Relaxed structures: In0.3125Ga0.6875As0.5P0.5/In0.1875Ga0.8125As0.8125P0.1875 on GaAs(001)

Each layer is strained to the substrate's lattice, and an alloy is one quasirandom cell.

A superlattice of the two layers (As31Ga34In14P17), relaxed in r2SCAN:
96
Lattice="7.9917 0 0 0 7.9917 0 0 0 34.3272" pbc="T T T"
In 0.026 0.029 0.631
Ga 0.052 3.988 0.584
Ga 3.944 4.034 0.696
Ga 3.965 7.967 0.692
As 6.024 4.005 1.975
P 1.97 4.102 2.031
P 5.899 7.989 1.993
P 2.088 7.899 2.097
In 2.03 2.015 3.481
In 5.948 1.952 3.541
Ga 1.988 6.002 3.503
In 6.014 6.047 3.566
P 0.121 6.108 4.953
As 0.014 1.883 5.065
As 3.892 5.992 5.068
As 3.969 1.997 5.186
In 0.018 4.067 6.426
Ga 3.976 4.021 6.507
Ga 0.078 7.915 6.478
Ga 3.932 7.963 6.543
As 5.917 4.02 7.945
P 1.983 7.967 7.902
As 6.02 7.957 7.877
As 2.075 4.007 7.973
Ga 1.976 1.934 9.254
Ga 6.022 1.988 9.301
Ga 2.017 6.046 9.299
Ga 5.976 5.998 9.345
P 0.033 2.063 10.599
P 0.02 5.928 10.578
P 3.978 6.03 10.646
As 3.967 1.953 10.678
Ga 0.085 4.016 11.955
Ga 3.929 4.063 11.964
Ga 3.979 7.913 12.068
In 0.018 7.975 12.057
As 5.994 4.013 13.254
P 2.018 4.101 13.379
P 5.884 7.964 13.408
P 2.11 7.876 13.49
In 2.071 2.017 14.837
In 5.911 2 14.864
Ga 2.023 5.971 14.883
In 5.984 5.98 14.932
As 0.001 1.978 16.341
P 0.118 5.991 16.26
As 3.901 5.96 16.498
As 3.984 2.012 16.584
In 0.031 4.047 17.847
In 7.978 7.917 17.878
Ga 4.01 7.969 17.922
Ga 3.969 4.002 17.976
P 5.903 7.966 19.337
As 5.94 4.009 19.392
As 2.085 7.981 19.392
As 2.052 3.987 19.468
Ga 5.998 1.926 20.717
Ga 5.945 6.053 20.73
Ga 1.981 1.951 20.825
Ga 2.036 6.019 20.811
P 7.958 1.883 22.083
As 7.964 6.1 22.101
As 4.02 1.98 22.185
As 4.016 6.008 22.221
In 7.978 3.95 23.544
Ga 4.046 0.009 23.617
Ga 7.936 0.044 23.578
Ga 4.008 3.986 23.579
As 2.004 0.014 24.957
P 5.983 0.013 24.97
As 2.096 3.991 25.063
As 5.894 3.993 25.069
Ga 5.943 1.932 26.371
Ga 2.051 1.964 26.42
Ga 2.046 6.037 26.41
Ga 5.949 6.069 26.363
As 7.976 1.976 27.683
As 7.976 6.028 27.689
As 4.017 1.952 27.883
As 4.018 6.049 27.891
Ga 4.011 3.989 29.242
In 7.937 0.011 29.341
In 7.97 3.998 29.262
Ga 4.048 0.018 29.384
As 2.1 3.987 30.737
As 2.076 0.023 30.807
As 5.884 3.984 30.78
P 5.908 0.029 30.851
Ga 2.046 5.981 32.131
Ga 5.938 6.02 32.127
Ga 2.001 2.026 32.194
Ga 5.977 1.993 32.219
As 0.002 5.923 33.439
P 0.017 2.093 33.489
As 3.988 6.001 33.59
As 3.964 2.005 33.653
